Relaxed surfaces of TaMnPd6 (P4/mmm)

Miller indices refer to the conventional cell with roughly a = 3.9 Å, c = 7.9 Å. A slab's termination, or an adsorbate's site, needn't be the most stable one. Unless it was free, the lattice is the bulk crystal's, which may come from another functional.

A (001) slab (4 Mn, 24 Pd and 4 Ta atoms), relaxed in r2SCAN with the first 16 atoms held:
32
Lattice="3.9576 0 0 0 7.9153 0 0 0 28.3803" pbc="T T F"
Pd 1.979 0 11.221
Pd 0 1.979 11.221
Pd 1.979 3.958 11.221
Pd 0 5.936 11.221
Pd 0 0 13.2
Mn 1.979 1.979 13.2
Pd 0 3.958 13.2
Mn 1.979 5.936 13.2
Pd 1.979 0 15.18
Pd 0 1.979 15.18
Pd 1.979 3.958 15.18
Pd 0 5.936 15.18
Ta 0 0 17.065
Pd 1.979 1.979 17.065
Ta 0 3.958 17.065
Pd 1.979 5.936 17.065
Pd 1.979 0 7.498
Pd 0 1.979 7.497
Pd 1.979 3.958 7.498
Pd 0 5.936 7.497
Ta 0 0 9.34
Pd 1.979 1.979 9.322
Ta 0 3.958 9.34
Pd 1.979 5.936 9.322
Pd 1.979 0 18.957
Pd 0 1.979 18.958
Pd 1.979 3.958 18.957
Pd 0 5.936 18.958
Mn 1.979 1.979 20.822
Mn 1.979 5.936 20.822
Pd 0 0 20.951
Pd 0 3.958 20.951

A (112) slab (10 Mn, 60 Pd and 10 Ta atoms), relaxed in r2SCAN:
80
Lattice="11.0636 0 0 5.4007 9.6558 0 0 0 24.0218" pbc="T T F"
Pd 9.676 2.431 7.427
Pd 6.844 7.259 7.427
Pd 5.561 0.019 7.493
Pd 8.365 0.034 7.489
Pd 12.36 2.385 7.468
Pd 6.945 2.453 7.49
Pd 2.73 4.847 7.493
Pd 10.945 4.797 7.467
Pd 5.533 4.862 7.489
Pd 9.528 7.213 7.468
Pd 4.113 7.281 7.49
Pd 8.114 9.624 7.467
Mn 4.154 2.435 7.59
Mn 12.386 7.263 7.59
Ta 8.189 4.803 7.705
Ta 16.421 9.631 7.705
Ta 11.076 3.251 9.639
Ta 8.244 8.079 9.639
Pd 1.426 0.837 9.739
Mn 6.93 0.821 9.73
Pd 5.538 3.248 9.735
Mn 4.099 5.649 9.73
Pd 9.658 5.665 9.739
Pd 13.77 8.075 9.735
Pd 4.15 0.797 9.771
Pd 9.746 0.865 9.759
Pd 2.722 3.235 9.771
Pd 8.342 3.258 9.76
Pd 12.382 5.625 9.771
Pd 6.915 5.693 9.759
Pd 5.511 8.086 9.76
Pd 10.954 8.063 9.771
Pd 5.561 1.635 12.034
Ta 2.831 1.661 12.011
Pd 8.363 1.661 12.011
Pd 11.165 1.687 11.987
Pd 4.141 4.055 12.035
Mn 6.948 4.075 12.011
Pd 9.754 4.094 11.987
Pd 12.479 4.075 12.011
Pd 5.532 6.488 12.011
Pd 8.334 6.514 11.987
Ta 11.064 6.488 12.011
Pd 13.793 6.462 12.034
Pd 6.923 8.922 11.987
Pd 9.648 8.902 12.011
Pd 12.373 8.883 12.035
Mn 15.18 8.902 12.011
Pd 0.125 0.074 14.287
Pd 2.941 0.087 14.251
Pd 8.384 0.063 14.262
Pd 1.513 2.524 14.25
Pd 4.237 2.484 14.283
Pd 6.98 2.456 14.262
Mn 9.796 2.5 14.292
Pd 5.553 4.891 14.262
Pd 8.357 4.901 14.287
Pd 11.173 4.914 14.251
Pd 4.149 7.284 14.262
Mn 6.965 7.328 14.292
Pd 12.47 7.312 14.283
Pd 9.745 7.352 14.25
Ta 5.651 0.07 14.383
Ta 2.819 4.898 14.383
Ta 5.706 3.346 16.316
Ta 13.938 8.174 16.316
Mn 1.509 0.886 16.431
Mn 9.741 5.714 16.431
Pd 9.782 0.869 16.531
Pd 8.362 3.287 16.533
Pd 11.165 3.302 16.529
Pd 6.95 5.696 16.531
Pd 5.53 8.115 16.533
Pd 8.334 8.13 16.529
Pd 4.367 0.936 16.554
Pd 7.051 0.89 16.595
Pd 2.95 3.353 16.554
Pd 4.219 5.718 16.595
Pd 12.599 5.764 16.554
Pd 11.182 8.18 16.554

A (113) slab (12 Mn, 72 Pd and 12 Ta atoms), relaxed in r2SCAN with the first 40 atoms held:
96
Lattice="11.1939 0 0 2.7985 11.412 0 0 0 25.7648" pbc="T T F"
Pd 2.798 3.558 10.733
Mn 5.597 3.558 10.733
Pd 8.395 3.558 10.733
Mn 11.194 3.558 10.733
Pd 1.399 1.188 11.241
Pd 4.198 1.188 11.241
Pd 6.996 1.188 11.241
Pd 9.795 1.188 11.241
Ta 2.798 10.294 11.68
Pd 5.597 10.294 11.68
Ta 8.395 10.294 11.68
Pd 11.194 10.294 11.68
Pd 4.198 7.987 12.12
Pd 6.996 7.987 12.12
Pd 9.795 7.987 12.12
Pd 12.593 7.987 12.12
Mn 2.798 5.617 12.628
Pd 5.597 5.617 12.628
Mn 8.395 5.617 12.628
Pd 11.194 5.617 12.628
Pd 1.399 3.247 13.137
Pd 4.198 3.247 13.137
Pd 6.996 3.247 13.137
Pd 9.795 3.247 13.137
Ta 2.798 0.94 13.576
Pd 5.597 0.94 13.576
Ta 8.395 0.94 13.576
Pd 11.194 0.94 13.576
Pd 4.198 10.046 14.015
Pd 6.996 10.046 14.015
Pd 9.795 10.046 14.015
Pd 12.593 10.046 14.015
Pd 2.798 7.676 14.524
Mn 5.597 7.676 14.524
Pd 8.395 7.676 14.524
Mn 11.194 7.676 14.524
Pd 1.399 5.306 15.032
Pd 4.198 5.306 15.032
Pd 6.996 5.306 15.032
Pd 9.795 5.306 15.032
Pd 4.177 8.368 7.466
Pd 7.015 8.369 7.466
Pd 9.774 8.368 7.466
Pd 12.612 8.369 7.466
Pd 5.597 6.159 7.834
Pd 11.194 6.159 7.834
Ta 2.798 6.15 8.153
Ta 8.395 6.15 8.153
Pd 1.409 3.9 8.367
Pd 4.192 3.9 8.369
Pd 7.006 3.9 8.367
Pd 9.789 3.9 8.369
Pd 5.596 1.56 8.849
Pd 11.193 1.56 8.849
Mn 2.801 1.557 8.933
Mn 8.398 1.557 8.933
Pd 4.184 10.56 9.323
Pd 7.008 10.56 9.322
Pd 9.781 10.56 9.323
Pd 12.605 10.56 9.322
Ta 5.597 8.244 9.696
Ta 11.193 8.244 9.696
Pd 2.797 8.276 9.796
Pd 8.394 8.276 9.796
Pd 4.21 5.943 10.275
Pd 6.982 5.943 10.274
Pd 9.807 5.943 10.275
Pd 12.579 5.943 10.274
Pd 2.799 2.989 15.485
Pd 8.396 2.989 15.485
Ta 5.596 3.017 15.578
Ta 11.193 3.017 15.578
Pd 1.385 0.687 15.887
Pd 4.21 0.681 15.891
Pd 6.982 0.687 15.887
Pd 9.807 0.681 15.891
Mn 2.798 9.733 16.449
Mn 8.395 9.733 16.449
Pd 5.59 9.705 16.503
Pd 11.187 9.705 16.503
Pd 4.186 7.342 16.908
Pd 7.002 7.345 16.905
Pd 9.783 7.342 16.908
Pd 12.599 7.345 16.905
Ta 2.798 5.062 17.166
Ta 8.395 5.062 17.166
Pd 5.596 5.059 17.438
Pd 11.193 5.059 17.438
Pd 1.392 2.8 17.838
Pd 4.208 2.794 17.836
Pd 6.989 2.8 17.838
Pd 9.805 2.794 17.836
Mn 2.791 0.412 18.105
Mn 8.388 0.412 18.105
Pd 5.603 0.356 18.231
Pd 11.199 0.356 18.231

A (111) slab (8 Mn, 48 Pd and 8 Ta atoms), relaxed in r2SCAN with the first 24 atoms held:
64
Lattice="8.6841 0 0 3.6073 10.5967 0 0 0 24.7835" pbc="T T F"
Pd 0.777 1.214 10.723
Pd 1.678 3.863 10.723
Pd 2.58 6.512 10.723
Pd 3.482 9.161 10.723
Ta 6.88 0.614 11.397
Pd 7.782 3.263 11.397
Ta 8.684 5.912 11.397
Pd 9.586 8.562 11.397
Pd 4.3 0.014 12.071
Pd 5.202 2.663 12.071
Pd 6.104 5.313 12.071
Pd 7.006 7.962 12.071
Mn 2.538 2.092 12.713
Pd 3.44 4.741 12.713
Mn 4.342 7.39 12.713
Pd 5.244 10.04 12.713
Pd 8.559 1.521 13.355
Pd 9.461 4.17 13.355
Pd 10.362 6.819 13.355
Pd 11.264 9.468 13.355
Pd 5.979 0.921 14.028
Ta 6.88 3.57 14.028
Pd 7.782 6.219 14.028
Ta 8.684 8.869 14.028
Pd 5.155 4.154 7.557
Pd 6.959 9.452 7.557
Mn 4.29 1.495 7.657
Mn 6.093 6.793 7.657
Pd 1.627 0.928 8.119
Pd 2.526 3.57 8.12
Pd 3.431 6.227 8.119
Pd 4.33 8.869 8.12
Pd 7.733 0.324 8.741
Pd 9.536 5.622 8.741
Ta 8.768 2.927 8.923
Ta 10.572 8.225 8.923
Pd 6.148 2.368 9.393
Pd 7.033 4.968 9.391
Pd 7.952 7.667 9.393
Pd 8.837 10.266 9.391
Mn 4.351 4.432 10.049
Mn 6.155 9.73 10.049
Pd 3.439 1.786 10.087
Pd 5.243 7.085 10.087
Pd 3.356 0.335 14.647
Pd 4.258 2.986 14.646
Pd 5.16 5.634 14.647
Pd 6.062 8.284 14.646
Mn 2.517 5.058 15.316
Mn 4.321 10.356 15.316
Pd 1.586 2.417 15.429
Pd 3.39 7.716 15.429
Pd 7.612 1.843 16.005
Pd 8.512 4.494 16.006
Pd 9.416 7.141 16.005
Pd 10.315 9.792 16.006
Ta 4.977 1.265 16.429
Ta 6.781 6.564 16.429
Pd 6.005 3.865 16.648
Pd 7.809 9.163 16.648
Pd 2.577 0.629 17.256
Pd 3.457 3.237 17.256
Pd 4.381 5.927 17.256
Pd 5.261 8.535 17.256
